Relaxed surfaces of SrNiO3 (Pnma)

Miller indices refer to the conventional cell with roughly a = 4.8 Å, b = 5.4 Å, c = 9.2 Å. A slab's termination, or an adsorbate's site, needn't be the most stable one. Unless it was free, the lattice is the bulk crystal's, which may come from another functional.

A (011) slab (12 Ni, 36 O and 12 Sr atoms), relaxed in r2SCAN+rVV10:
60
Lattice="4.8087 0 0 0 10.6266 0 0 0 27.7619" pbc="T T F"
O 3.204 0.058 7.8
O 4.009 5.372 7.8
Sr 3.601 2.716 7.925
Sr 3.612 8.03 7.925
O 0.769 1.32 8.542
O 1.632 4.113 8.545
O 1.636 6.634 8.542
O 0.772 9.426 8.545
Ni 1.983 0.061 9.196
Ni 4.4 0.06 9.219
Ni 0.422 5.374 9.196
Ni 2.814 5.373 9.219
O 3.173 1.295 9.929
O 4.044 4.143 9.935
O 4.041 6.609 9.929
O 3.169 9.456 9.935
O 0.787 0.062 10.653
O 1.618 5.376 10.653
Sr 1.177 2.725 10.823
Sr 1.227 8.038 10.823
Sr 3.597 0.097 12.312
Sr 3.616 5.41 12.312
O 3.158 2.757 12.459
O 4.055 8.071 12.459
O 0.749 1.529 13.184
O 0.743 3.992 13.167
O 1.656 6.842 13.184
O 1.661 9.305 13.167
Ni 1.964 2.766 13.879
Ni 4.369 2.764 13.882
Ni 0.44 8.08 13.879
Ni 2.845 8.077 13.882
O 3.147 1.539 14.595
O 3.153 4.002 14.578
O 4.066 6.852 14.595
O 4.06 9.315 14.578
O 0.754 2.773 15.303
O 1.651 8.087 15.303
Sr 1.212 0.12 15.45
Sr 1.193 5.434 15.45
Sr 3.581 2.806 16.939
Sr 3.632 8.119 16.939
O 4.022 0.155 17.109
O 3.191 5.468 17.109
O 1.64 1.388 17.827
O 0.768 4.235 17.833
O 0.765 6.701 17.827
O 1.636 9.548 17.833
Ni 0.409 0.157 18.543
Ni 1.995 5.471 18.543
Ni 2.826 0.156 18.566
Ni 4.387 5.47 18.566
O 4.037 1.417 19.217
O 3.173 4.21 19.22
O 3.176 6.731 19.217
O 4.04 9.524 19.22
Sr 1.197 2.814 19.837
Sr 1.208 8.127 19.837
O 1.605 0.159 19.962
O 0.799 5.472 19.962

A (001) slab (8 Ni, 24 O and 8 Sr atoms), relaxed in r2SCAN+rVV10:
40
Lattice="4.8087 0 0 0 5.3673 0 0 0 32.197" pbc="T T F"
O 1.622 1.342 7.769
Sr 1.279 4.026 7.916
O 4.047 0.079 8.509
O 4.047 2.604 8.509
Ni 0.42 1.342 9.183
Ni 2.839 1.342 9.165
O 1.645 0.11 9.902
O 1.645 2.574 9.902
O 4.039 1.342 10.62
Sr 3.617 4.026 10.767
Sr 1.184 1.342 12.26
O 0.753 4.026 12.384
O 3.159 2.795 13.097
O 3.159 5.256 13.097
Ni 1.969 4.026 13.806
Ni 4.374 4.026 13.809
O 0.756 2.796 14.516
O 0.756 5.255 14.516
O 3.155 4.026 15.226
Sr 3.59 1.342 15.321
Sr 1.219 4.026 16.876
O 1.654 1.342 16.971
O 4.053 0.112 17.681
O 4.053 2.572 17.681
Ni 0.434 1.342 18.388
Ni 2.839 1.342 18.391
O 1.65 0.112 19.1
O 1.65 2.572 19.1
O 4.056 1.342 19.813
Sr 3.624 4.026 19.937
Sr 1.192 1.342 21.43
O 0.77 4.026 21.577
O 3.164 2.794 22.295
O 3.164 5.257 22.295
Ni 1.97 4.026 23.032
Ni 4.389 4.026 23.014
O 0.762 2.763 23.688
O 0.762 5.288 23.688
Sr 3.529 1.342 24.281
O 3.187 4.026 24.428

A (102) slab (16 Ni, 48 O and 16 Sr atoms), relaxed in r2SCAN+rVV10 with the first 30 atoms held:
80
Lattice="5.3673 0 0 0 13.2896 0 0 0 28.6907" pbc="T T F"
O 4.026 6.388 12.177
Sr 1.342 6.004 12.405
Ni 4.026 8.226 12.388
Sr 4.026 12.626 12.427
O 4.026 10.088 12.573
O 1.342 12.381 12.799
Sr 1.342 9.842 12.945
Ni 1.342 0.953 12.984
Sr 4.026 3.175 12.967
O 1.342 2.791 13.195
O 2.796 7.855 13.724
O 5.255 7.855 13.724
Ni 4.026 6.484 14.045
O 0.112 0.567 14.337
O 2.571 0.567 14.337
O 2.796 5.133 14.353
O 5.255 5.133 14.353
Ni 1.342 12.504 14.645
O 0.112 11.134 14.967
O 2.571 11.134 14.967
O 4.026 2.908 15.496
Sr 1.342 2.524 15.724
Ni 4.026 4.746 15.707
Sr 4.026 9.146 15.745
O 4.026 6.608 15.892
O 1.342 8.901 16.118
Sr 1.342 6.362 16.264
Ni 1.342 10.762 16.302
Sr 4.026 12.984 16.286
O 1.342 12.601 16.514
O 0.698 7.666 7.486
O 2.139 7.665 7.511
Ni 1.404 6.057 7.98
O 0.405 11.811 8.066
O 0.146 4.787 8.365
O 2.65 4.78 8.389
O 4.145 9.871 8.887
Sr 1.376 9.683 8.986
Ni 4.336 11.758 9.065
O 4.069 0.239 9.168
Sr 4.09 2.75 9.214
O 1.391 2.549 9.482
Sr 4.067 6.705 9.607
Sr 1.465 0.014 9.692
Ni 1.386 4.401 9.671
O 1.383 6.265 9.836
O 2.856 11.363 10.331
O 5.297 11.32 10.517
Ni 4.036 9.973 10.712
O 0.13 4.024 11.022
O 2.606 4.022 11.045
O 2.808 8.61 11.011
O 5.265 8.592 11.051
Ni 1.364 2.685 11.335
O 0.127 1.321 11.641
O 2.596 1.329 11.68
O 2.783 4.373 17.049
O 5.267 4.385 17.044
Ni 4.038 3.009 17.362
O 2.816 1.66 17.68
O 5.297 1.696 17.672
O 0.105 10.377 17.671
O 2.55 10.375 17.676
Ni 1.314 9.012 17.997
O 0.04 7.648 18.321
O 2.603 7.662 18.362
Sr 4.008 5.665 18.839
O 4.146 12.734 18.825
Ni 4.078 1.302 19.048
Sr 1.446 12.46 19.034
O 4.046 3.175 19.219
Sr 1.351 2.925 19.496
Sr 3.948 9.606 19.521
Ni 1.298 7.232 19.645
O 1.331 5.482 19.721
O 1.271 9.068 19.867
O 2.817 0.964 20.329
O 5.304 0.928 20.369
Ni 4.01 12.876 20.673
O 3.078 11.476 20.872

A (221) slab (24 Ni, 72 O and 24 Sr atoms), relaxed in r2SCAN+rVV10:
120
Lattice="7.2064 0 0 3.2088 18.6894 0 0 0 25.6722" pbc="T T F"
O 4.522 2.667 7.816
O 1.417 8.173 7.893
Sr 0.139 0.17 8.056
O 3.896 16.458 8.089
O 5.043 1.369 8.168
O 6.38 12.058 8.185
O 7.791 15.104 8.204
Ni 9.49 15.849 8.232
O 2.327 5.845 8.255
Ni 7.99 6.624 8.395
O 3.156 10.569 8.377
Ni 4.829 11.327 8.455
Sr 8.693 12.732 8.52
Ni 3.236 1.603 8.565
O 6.166 7.292 8.577
O 1.535 2.313 8.739
Sr 5.381 14.494 8.776
O 7.103 5.005 8.991
Sr 3.67 7.79 8.952
O 2.384 0.121 9.259
O 8.788 17.126 9.424
Sr 7.349 9.341 9.53
O 3.991 12.512 9.555
O 9.683 14.764 9.761
O 5.01 10.235 9.917
Sr 5.781 3.179 10.047
O 4.545 5.483 10.037
Ni 7.975 15.532 10.017
Ni 6.263 6.22 10.059
O 7.978 6.925 10.166
Ni 3.265 10.848 10.219
O 7.098 0.728 10.328
Sr 2.121 4.535 10.253
O 6.242 16.215 10.316
Ni 1.631 1.411 10.362
O 3.368 2.103 10.396
O 8.733 11.472 10.507
O 7.164 13.943 10.631
O 2.546 9.269 10.833
Sr 3.724 16.85 11.046
O 5.433 7.435 11.24
Sr 7.354 18.387 11.189
O 0.835 2.679 11.491
O 6.369 5.178 11.654
O 4.663 14.446 11.728
Ni 4.659 5.861 11.832
Sr 5.827 12.035 11.841
Ni 6.397 15.162 11.811
O 8.116 15.876 11.857
O 1.723 0.408 11.957
O 7.213 9.713 12.005
O 3.435 11.197 12.047
Ni 7.214 1.131 12.126
O 2.918 6.515 12.092
Ni 8.921 10.442 12.051
Sr 9.41 13.547 12.176
O 5.499 1.827 12.315
O 3.864 4.281 12.47
Sr 7.769 7.186 12.743
O 9.617 18.254 12.712
Sr 4.223 8.758 12.929
O 5.585 16.38 12.96
O 8.129 11.663 13.203
O 6.494 14.117 13.358
Sr 2.583 2.397 13.496
Ni 4.779 14.813 13.546
O 1.351 4.747 13.626
Ni 3.072 5.502 13.622
O 1.869 9.429 13.58
O 4.78 6.231 13.667
O 3.064 15.536 13.715
O 3.877 0.068 13.815
Sr 6.166 3.909 13.831
Ni 7.334 10.083 13.84
Ni 5.596 0.782 13.861
O 7.33 1.498 13.944
O 5.623 10.766 14.019
O 3.952 13.265 14.181
O 6.56 8.509 14.432
Sr 7.848 16.247 14.483
Sr 4.271 17.783 14.626
O 2.241 6.675 14.839
O 4.829 2.001 15.041
O 3.26 4.472 15.166
O 8.625 13.841 15.276
Ni 3.156 14.533 15.311
O 4.895 15.216 15.344
Sr 2.665 11.409 15.419
O 8.959 18.418 15.356
Ni 1.522 5.096 15.453
O 4.015 9.019 15.506
Ni 5.729 9.724 15.613
O 7.448 10.461 15.635
Sr 6.211 12.765 15.626
Ni 4.018 0.412 15.656
O 6.982 5.709 15.755
O 2.309 1.18 15.911
O 0.795 3.432 16.118
Sr 4.644 6.603 16.142
O 6.414 17.507 16.248
O 9.609 15.823 16.413
Sr 8.323 8.154 16.72
O 4.89 10.939 16.682
Sr 6.612 1.45 16.896
O 3.251 13.631 16.933
O 5.827 8.652 17.095
Ni 8.757 14.341 17.107
Sr 3.3 3.212 17.152
Ni 7.164 4.617 17.217
O 1.63 5.375 17.295
Ni 4.002 9.32 17.277
Ni 2.503 0.096 17.44
O 2.46 10.099 17.417
O 4.202 0.84 17.468
O 5.613 3.886 17.487
O 6.95 14.575 17.504
Sr 4.648 15.774 17.617
O 4.099 18.175 17.583
O 3.369 7.771 17.779
O 7.471 13.277 17.856

A (111) slab (16 Ni, 48 O and 16 Sr atoms), relaxed in r2SCAN+rVV10:
80
Lattice="7.2064 0 0 3.2088 9.846 0 0 0 28.7854" pbc="T T F"
O 6.361 3.953 7.892
O 5.466 6.313 7.886
Ni 4.82 4.713 8.131
O 3.926 3.002 8.438
O 3.001 5.349 8.42
O 7.217 8.605 8.81
O 0.114 0.032 8.917
Sr 7.719 5.796 8.853
Ni 8.926 9.261 9.054
Sr 2.503 1.039 9.182
O 1.369 3.329 9.543
Ni 3.089 4.036 9.694
Sr 4.22 7.299 9.657
Sr 6.148 2.472 9.766
O 4.794 4.724 9.926
O 9.021 7.925 10.274
O 4.893 0.38 10.353
Ni 7.286 8.543 10.673
O 6.51 6.906 10.984
O 5.584 9.179 11.031
O 3.192 2.717 11.072
O 2.267 5.015 11.086
Ni 1.49 3.368 11.381
O 0.68 1.697 11.7
O 6.958 3.99 11.737
O 3.974 7.198 12.203
Ni 5.697 7.878 12.374
Sr 9.796 9.5 12.444
Sr 4.545 4.549 12.482
O 7.425 8.565 12.543
O 5.359 2 12.864
Sr 2.957 1.092 13.045
Ni 7.09 2.698 13.049
Sr 8.19 6.01 12.968
O 1.589 3.388 13.254
O 5.811 6.594 13.709
O 4.909 8.877 13.73
Ni 4.09 7.233 14.065
O 7.192 1.397 14.39
O 6.274 3.68 14.408
O 3.298 5.59 14.377
O 9.587 7.873 14.395
Ni 5.482 2.037 14.72
O 4.664 0.393 15.055
O 3.762 2.676 15.077
O 7.983 5.881 15.531
Ni 2.483 6.572 15.737
Sr 6.616 8.177 15.741
Sr 1.383 3.26 15.817
O 4.213 7.27 15.921
O 2.148 0.705 16.243
Sr 5.028 4.72 16.303
Sr 10.192 9.616 16.342
Ni 3.876 1.391 16.411
O 5.599 2.072 16.582
O 2.615 5.279 17.049
O 8.893 7.573 17.085
Ni 8.082 5.901 17.404
O 7.306 4.254 17.699
O 6.38 6.552 17.714
O 3.989 0.091 17.755
O 3.063 2.364 17.801
Ni 2.286 0.726 18.113
O 4.68 8.89 18.433
O 0.552 1.345 18.512
O 4.779 4.546 18.859
Sr 3.425 6.798 19.02
Sr 5.353 1.97 19.129
Ni 6.484 5.233 19.091
O 8.203 5.941 19.242
Sr 7.07 8.231 19.604
Ni 0.647 0.009 19.731
Sr 1.854 3.474 19.933
O 9.459 9.237 19.868
O 2.356 0.665 19.976
O 5.647 6.268 20.347
O 6.572 3.921 20.366
Ni 4.753 4.556 20.655
O 4.107 2.956 20.9
O 3.212 5.317 20.894

A (212) slab (24 Ni, 72 O and 24 Sr atoms), relaxed in r2SCAN+rVV10:
120
Lattice="10.3557 0 0 -2.233 11.5487 0 0 0 27.2414" pbc="T T F"
O 3.935 8.205 7.474
O 8.636 3.506 7.78
O 1.239 11.532 7.938
O -0.719 4.459 8.177
O 8.006 9.045 8.192
O 5.408 1.552 8.345
Sr -0.597 7.387 8.314
Ni 2.694 7.538 8.404
Ni 3.689 1.574 8.638
Sr 3.454 10.674 8.604
Sr 5.914 7.447 8.724
O 1.405 8.868 8.671
Ni 7.036 10.396 8.711
O 8.16 0.289 8.902
Ni 7.994 4.822 8.871
O 1.793 1.753 9.013
O 6.201 4.945 9.309
O 3.675 3.336 9.48
O 1.439 6.55 9.474
Sr 9.84 2.274 9.747
Sr -0.221 10.816 9.692
O 8.09 6.459 9.781
O 5.809 9.583 9.798
O 3.35 7.949 10.076
O 7.754 11.06 10.263
O 3.697 1.085 10.364
Sr 5.969 2.559 10.44
Ni 1.527 8.164 10.394
Ni 2.483 2.468 10.549
O 8.141 4.114 10.675
O -0.32 8.317 10.746
Ni 5.913 11.237 10.667
O 1.261 3.874 10.843
Sr 3.387 5.384 10.904
Ni 6.932 5.52 10.917
O 4.113 11.371 11.032
O 5.743 6.941 11.171
O 1.594 9.818 11.288
O 8.228 1.317 11.519
O 1.296 1.57 11.722
Sr -0.344 5.725 11.685
Sr 7.604 8.736 11.845
O 5.746 4.64 12.041
O 1.564 7.506 12.149
O 3.179 3.104 12.194
Ni 0.392 8.93 12.371
Sr 3.809 8.983 12.399
O 5.987 10.572 12.421
O 7.647 6.134 12.544
Ni 1.373 3.217 12.566
O -0.8 10.354 12.592
Ni 7.03 0.451 12.659
Sr 3.542 0.465 12.815
O 5.849 1.852 12.918
Ni 5.818 6.279 12.905
O -0.439 3.373 12.984
O 4.012 6.424 13.259
O 1.452 4.881 13.444
Sr 10.087 0.714 13.458
O -0.815 8.041 13.49
Sr 7.582 3.72 13.783
O 5.896 7.942 13.752
O 3.629 11.102 13.798
O 1.069 9.559 13.983
O 7.753 1.061 14.257
O 1.464 2.582 14.324
Ni -0.738 9.704 14.336
Sr 3.771 3.969 14.427
Ni 0.284 3.984 14.582
O 5.881 5.628 14.649
Ni 5.94 1.217 14.676
O 7.79 9.849 14.697
O -0.906 5.411 14.82
Sr 1.271 6.999 14.842
Ni 4.688 7.053 14.87
O 4.135 1.331 15.047
O 3.516 8.477 15.092
O -0.665 11.343 15.2
Sr 7.832 7.247 15.397
O 6.017 2.865 15.519
Sr 5.425 10.258 15.556
O 9.441 3.117 15.722
O 3.487 6.165 15.953
O -0.662 9.042 16.07
O 0.968 4.612 16.209
Ni -1.851 10.463 16.324
Sr 1.693 10.599 16.338
O 6.053 0.56 16.399
O 5.401 7.666 16.495
O 9.529 0.321 16.566
Ni -0.832 4.746 16.574
Ni 4.831 1.966 16.692
Sr 1.344 1.876 16.802
Ni 3.554 7.819 16.848
O 3.617 3.349 16.878
O 7.682 4.923 16.978
O 1.73 8.034 17.166
O -0.728 6.4 17.444
Sr 7.829 2.161 17.495
Sr 5.301 5.167 17.549
O 7.347 9.524 17.46
O 3.638 1.099 17.762
O 3.642 9.433 17.767
O -1.121 11.038 17.932
O 5.52 2.681 18.228
O 9.509 4.145 18.34
Ni 7.442 11.161 18.37
Ni 8.4 5.587 18.531
Sr -0.833 8.536 18.518
Ni 3.625 2.861 18.603
Sr 1.627 5.309 18.637
O 3.675 7.115 18.57
Ni 2.387 8.445 18.838
O 1.906 2.882 18.897
Sr 5.677 8.596 18.927
O 7.431 6.938 19.05
O 5.799 11.524 19.064
O 3.842 4.451 19.304
O 9.034 0.928 19.461
O 1.145 7.778 19.768

A (223) slab (28 Ni, 84 O and 28 Sr atoms), relaxed in r2SCAN+rVV10:
140
Lattice="7.2064 0 0 2.42 21.2583 0 0 0 27.2664" pbc="T T F"
O 6.334 2.794 7.9
O 6.283 18.91 7.983
Ni 4.793 3.528 8.235
O 5.454 5.145 8.237
O 2.511 19.794 8.22
O 3.889 1.792 8.277
Ni 8.031 19.385 8.305
O 2.975 4.123 8.615
Sr 4.853 21.015 8.735
Sr 3.281 17.389 8.799
Sr 7.693 4.474 9.114
O 8.138 17.904 9.297
O 1.334 1.962 9.416
O 2.478 12.566 9.419
O 7.217 7.28 9.513
Sr 6.072 1.09 9.563
Ni 3.059 2.632 9.676
O 8.868 14.909 9.73
O 7.289 20.151 9.745
O 3.321 8.519 9.81
O 7.241 11.522 9.801
Ni 8.129 13.27 9.753
Ni 6.399 18.443 9.784
Ni 1.719 7.881 9.865
O 5.557 16.806 9.862
O 4.764 3.271 10.014
Sr 4.208 5.844 10.14
O 6.288 13.811 10.14
Sr 5.755 9.467 10.221
O 4.72 19.044 10.275
O 3.167 1.114 10.832
Sr 3.831 14.135 10.818
O 1.803 6.38 10.853
Sr 2.209 10.792 11.02
O 4.653 11.636 10.952
O 3.135 16.935 11.135
Ni 1.466 1.717 11.237
O 2.245 3.389 11.201
Ni 6.384 12.327 11.204
O 0.652 0.017 11.276
Ni 7.271 6.926 11.349
O 8.111 8.639 11.289
O 6.49 5.268 11.401
Ni 4.859 17.555 11.408
O 8.077 13.003 11.531
Sr 7.42 15.614 11.558
O 6.598 18.175 11.626
O 6.94 2.29 11.689
O 5.573 7.507 11.79
Sr 8.929 19.149 11.774
O 6.462 10.803 12.371
O 5.341 0.154 12.48
Sr 4.507 2.698 12.549
O 5.004 16.065 12.489
O 3.948 5.367 12.633
Sr 5.321 20.471 12.567
O 5.535 13.065 12.728
Ni 7.078 0.808 12.78
O 3.918 9.707 12.85
Ni 4.756 11.396 12.777
Ni 5.664 6.009 12.925
O 4.098 18.315 12.938
O 2.521 14.948 12.985
Ni 3.292 16.62 12.959
O 1.575 1.448 13.09
Sr 0.961 4.064 13.211
O 7.402 6.661 13.198
Sr 2.593 7.59 13.227
O 3.014 11.967 13.23
O 8.788 17.197 13.392
O 2.416 20.561 13.874
O 5.77 4.534 14.037
Sr 6.191 8.91 14.04
O 1.382 9.839 14.068
Sr 7.823 12.437 14.055
O 7.209 15.052 14.177
O 6.263 1.553 14.281
Ni 3.12 10.491 14.341
O 7.106 19.444 14.328
Ni 7.912 21.138 14.308
O 4.866 6.793 14.417
O 3.249 3.435 14.539
Ni 4.028 5.104 14.489
Ni 8.912 15.692 14.486
O 4.836 11.134 14.634
Sr 4.277 13.802 14.717
Sr 5.883 17.288 14.7
O 3.78 0.435 14.778
O 3.443 16.347 14.786
O 2.322 5.697 14.895
O 3.211 8.994 15.476
Sr 2.275 18.61 15.492
O 1.844 14.211 15.577
O 4.607 19.584 15.64
Sr 1.364 0.886 15.709
O 0.707 3.497 15.736
Ni 1.513 9.575 15.918
O 2.294 11.232 15.866
Ni 6.345 20.204 15.858
O 7.88 7.862 15.977
Ni 7.318 14.783 16.029
O 8.132 16.483 15.99
Ni 2.4 4.173 16.062
O 6.539 13.112 16.065
O 8.069 20.823 16.132
Sr 6.575 5.709 16.247
O 4.131 4.864 16.315
Sr 4.953 2.365 16.448
O 6.981 10.121 16.413
O 5.617 15.387 16.434
Sr 3.029 7.033 17.045
O 6.484 18.715 16.991
O 2.496 2.689 17.126
Sr 4.576 10.656 17.126
O 4.02 13.229 17.253
Ni 7.065 8.619 17.402
O 5.647 20.953 17.404
O 7.123 1.592 17.537
Ni 0.655 3.23 17.513
O 1.543 4.978 17.465
O 5.463 7.981 17.456
O 3.915 17.608 17.521
Ni 4.805 19.316 17.483
Ni 5.725 13.869 17.591
Sr 2.712 15.41 17.704
O 6.306 3.934 17.847
O 1.567 9.22 17.753
O 7.45 14.538 17.85
O 3.066 19.854 17.969
Sr 8.298 12.027 18.152
Sr 6.351 16.744 18.532
Sr 7.923 20.369 18.467
O 5.809 12.377 18.652
O 3.33 11.356 19.03
Ni 3.991 12.972 19.031
O 4.895 14.708 18.989
O 8.693 17.964 19.046
Ni 3.173 18.374 18.961
O 4.921 18.849 19.284
O 2.45 13.706 19.366

A (223) slab (28 Ni, 84 O and 28 Sr atoms), relaxed in r2SCAN+rVV10:
140
Lattice="7.2064 0 0 2.42 21.2583 0 0 0 27.2664" pbc="T T F"
O 6.337 2.801 7.902
O 6.282 18.921 7.988
Ni 4.8 3.533 8.244
O 5.455 5.148 8.242
O 2.506 19.855 8.239
O 3.897 1.801 8.286
Ni 8.028 19.412 8.306
O 2.983 4.128 8.623
Sr 4.863 21.029 8.745
Sr 3.315 17.472 8.788
Sr 7.698 4.485 9.133
O 8.152 17.93 9.306
O 1.339 1.972 9.427
O 2.465 12.541 9.41
O 7.216 7.266 9.519
Sr 6.089 1.087 9.567
Ni 3.065 2.637 9.686
O 8.844 14.885 9.726
O 3.322 8.51 9.821
O 7.232 11.504 9.797
Ni 8.127 13.252 9.75
Ni 6.41 18.46 9.789
O 7.279 20.172 9.759
Ni 1.719 7.871 9.865
O 5.567 16.819 9.857
O 4.772 3.274 10.022
O 6.289 13.797 10.126
Sr 4.21 5.849 10.155
Sr 5.75 9.452 10.222
O 4.725 19.057 10.281
O 3.172 1.122 10.842
Sr 3.822 14.139 10.801
O 1.804 6.366 10.867
O 4.645 11.632 10.941
Sr 2.204 10.771 11.026
O 3.139 16.936 11.116
Ni 1.471 1.724 11.249
O 2.252 3.394 11.211
Ni 6.376 12.317 11.195
O 0.657 0.024 11.291
O 8.105 8.633 11.294
O 6.494 5.262 11.411
Ni 7.275 6.922 11.355
Ni 4.862 17.558 11.402
O 8.07 12.988 11.525
Sr 7.413 15.618 11.547
O 6.598 18.18 11.633
O 6.944 2.294 11.702
O 5.575 7.502 11.798
Sr 8.929 19.154 11.775
O 6.452 10.801 12.364
O 5.347 0.158 12.495
O 5.001 16.062 12.475
Sr 4.515 2.697 12.563
O 3.953 5.362 12.642
Sr 5.325 20.471 12.575
O 5.528 13.065 12.713
Ni 7.083 0.812 12.794
O 3.914 9.707 12.844
Ni 4.748 11.396 12.769
Ni 5.668 6.007 12.932
Ni 3.288 16.618 12.943
O 4.093 18.312 12.931
O 2.516 14.945 12.968
O 1.581 1.453 13.1
Sr 0.968 4.07 13.217
O 7.404 6.66 13.208
Sr 2.593 7.589 13.228
O 3.008 11.967 13.22
O 8.784 17.193 13.379
O 2.42 20.565 13.887
O 5.776 4.534 14.047
Sr 6.191 8.911 14.039
Sr 7.816 12.431 14.049
O 1.38 9.84 14.059
O 7.203 15.047 14.166
O 6.268 1.555 14.299
Ni 3.116 10.493 14.334
O 7.111 19.446 14.335
Ni 7.916 21.141 14.323
O 4.87 6.794 14.422
Ni 4.036 5.104 14.498
Ni 8.907 15.688 14.472
O 3.256 3.435 14.553
O 4.832 11.138 14.624
Sr 4.269 13.803 14.704
Sr 5.879 17.287 14.692
O 3.783 0.438 14.791
O 3.437 16.342 14.771
O 2.332 5.699 14.902
O 3.209 8.999 15.469
Sr 2.275 18.605 15.492
O 1.84 14.207 15.565
O 4.606 19.579 15.633
Sr 1.371 0.882 15.72
O 0.714 3.513 15.741
Ni 1.509 9.579 15.911
O 2.29 11.238 15.856
Ni 6.342 20.2 15.864
O 7.885 7.868 15.972
Ni 7.313 14.777 16.017
O 8.127 16.477 15.976
Ni 2.408 4.183 16.071
O 6.532 13.106 16.056
Sr 6.58 5.729 16.241
O 8.065 20.823 16.15
O 4.139 4.868 16.325
O 6.98 10.134 16.4
O 5.612 15.379 16.424
Sr 4.962 2.361 16.465
Sr 3.034 7.048 17.044
O 6.479 18.702 16.985
O 2.495 2.704 17.14
Sr 4.574 10.652 17.112
O 4.012 13.226 17.244
O 5.462 7.991 17.446
Ni 7.065 8.629 17.402
O 5.637 20.939 17.409
O 7.146 1.616 17.54
Ni 0.657 3.248 17.516
O 1.552 4.996 17.47
O 3.925 17.586 17.507
Ni 4.794 19.299 17.477
Ni 5.719 13.863 17.58
O 1.568 9.235 17.747
Sr 2.695 15.414 17.699
O 7.445 14.528 17.839
O 6.319 3.959 17.856
O 3.052 19.829 17.96
Sr 8.292 12.015 18.134
Sr 6.341 16.729 18.522
Sr 7.889 20.286 18.478
O 5.801 12.373 18.643
O 3.329 11.352 19.024
Ni 3.984 12.968 19.022
O 4.887 14.699 18.98
O 8.698 17.904 19.028
Ni 3.176 18.347 18.96
O 4.922 18.838 19.278
O 2.447 13.7 19.364

A (223) slab (28 Ni, 84 O and 28 Sr atoms), relaxed in r2SCAN+rVV10 with the first 58 atoms held:
140
Lattice="7.2064 0 0 2.42 21.2583 0 0 0 25.7212" pbc="T T F"
Sr 2.186 10.722 10.944
O 4.587 11.672 10.92
Sr 3.79 14.25 10.935
O 1.804 6.316 10.992
O 3.181 16.869 11.121
Ni 1.499 1.698 11.207
O 2.29 3.371 11.164
Ni 6.313 12.33 11.208
O 0.685 0.015 11.274
Ni 7.285 6.889 11.424
O 8.099 8.572 11.357
Ni 4.891 17.515 11.423
O 6.494 5.216 11.467
O 8.023 12.976 11.51
O 6.98 2.271 11.639
Sr 7.414 15.595 11.696
O 6.617 18.173 11.711
Sr 9.018 19.123 11.687
O 5.574 7.468 11.84
O 6.418 10.843 12.336
O 5.376 0.138 12.465
Sr 4.579 2.715 12.48
O 5.013 16.04 12.537
Sr 5.394 20.446 12.489
O 3.97 5.335 12.666
O 5.499 13.095 12.709
Ni 7.101 0.796 12.753
O 3.894 9.739 12.819
Ni 4.708 11.422 12.752
O 4.101 18.296 12.902
Ni 5.68 5.981 12.968
O 2.497 14.94 13.012
Ni 3.287 16.613 12.969
O 1.605 1.442 13.055
Sr 0.996 4.061 13.241
Sr 2.601 7.589 13.232
O 2.983 11.995 13.184
O 7.406 6.638 13.256
O 8.783 17.192 13.386
O 2.421 20.567 13.881
Sr 6.183 8.911 14.034
O 1.378 9.862 14.01
Sr 7.788 12.439 14.025
O 5.801 4.505 14.082
O 7.179 15.059 14.212
O 6.287 1.56 14.254
Ni 3.104 10.52 14.298
Ni 7.917 21.146 14.297
O 4.89 6.762 14.448
O 7.103 19.463 14.364
Ni 4.076 5.078 14.515
Ni 8.889 15.705 14.513
O 3.285 3.406 14.557
O 4.814 11.166 14.6
O 3.771 0.461 14.729
Sr 4.205 13.785 14.786
O 3.408 16.362 14.801
Sr 5.81 17.313 14.778
O 4.981 8.792 7.75
O 7.845 13.596 7.796
O 6.392 2.749 7.886
O 4.474 10.115 8.005
O 6.294 18.551 7.971
Ni 2.342 14.249 8.073
O 4.042 14.847 8.116
Sr 6.719 15.783 8.145
Ni 4.861 3.479 8.222
O 5.495 5.087 8.24
Ni 8.069 19.188 8.219
O 2.52 19.716 8.245
O 3.949 1.712 8.257
Ni 3.232 8.738 8.335
O 2.563 7.09 8.413
Sr 5.012 12.432 8.354
O 3.042 4.031 8.563
Sr 4.913 20.973 8.737
O 1.597 9.311 8.811
Sr 3.402 17.365 8.762
Sr 0.578 4.532 9.118
O 2.548 12.656 9.255
O 8.163 17.662 9.313
O 1.38 1.911 9.377
Sr 6.114 0.998 9.521
Ni 3.106 2.572 9.643
O 7.193 7.122 9.596
Ni 7.983 13.236 9.619
O 8.722 14.989 9.569
O 7.081 11.571 9.713
O 7.277 20.049 9.678
Ni 6.479 18.377 9.82
Ni 1.666 7.787 9.858
O 4.807 3.207 9.989
O 5.639 16.702 9.961
Sr 4.151 5.821 10.113
O 3.48 8.529 10.1
Sr 5.969 9.28 10.082
O 6.197 13.832 10.071
O 4.766 18.975 10.273
O 3.199 1.071 10.81
O 2.376 5.706 14.911
O 3.229 9.059 15.448
Sr 1.424 0.955 15.608
Sr 9.232 18.755 15.639
O 4.516 19.506 15.621
O 0.768 3.569 15.732
O 1.798 14.203 15.65
O 2.356 11.332 15.761
Ni 1.516 9.658 15.902
Ni 6.329 20.248 15.863
O 7.925 7.985 16.043
O 8.121 16.464 16.008
Ni 2.469 4.204 16.079
Ni 7.218 14.799 16.102
O 8.009 20.912 16.125
Sr 6.668 5.778 16.2
O 6.479 13.046 16.153
O 4.195 4.865 16.344
O 7.038 10.373 16.409
O 5.447 15.379 16.466
Sr 4.997 2.245 16.603
O 6.398 18.723 16.91
Sr 3.082 7.062 16.984
Sr 4.593 10.669 16.959
O 2.533 2.746 17.158
O 5.432 20.945 17.308
Sr 2.983 15.602 17.368
Ni 4.763 19.297 17.386
O 7.287 1.69 17.481
Ni 0.715 3.297 17.499
O 1.626 5.064 17.465
O 5.476 8.319 17.476
Ni 7.133 8.847 17.502
Sr 8.483 12.252 17.576
O 3.953 13.188 17.605
Ni 5.653 13.786 17.648
O 3.521 17.92 17.716
O 6.39 4.027 17.836
O 1.701 9.483 17.75
O 7.357 14.438 17.925
O 3.014 19.243 17.971
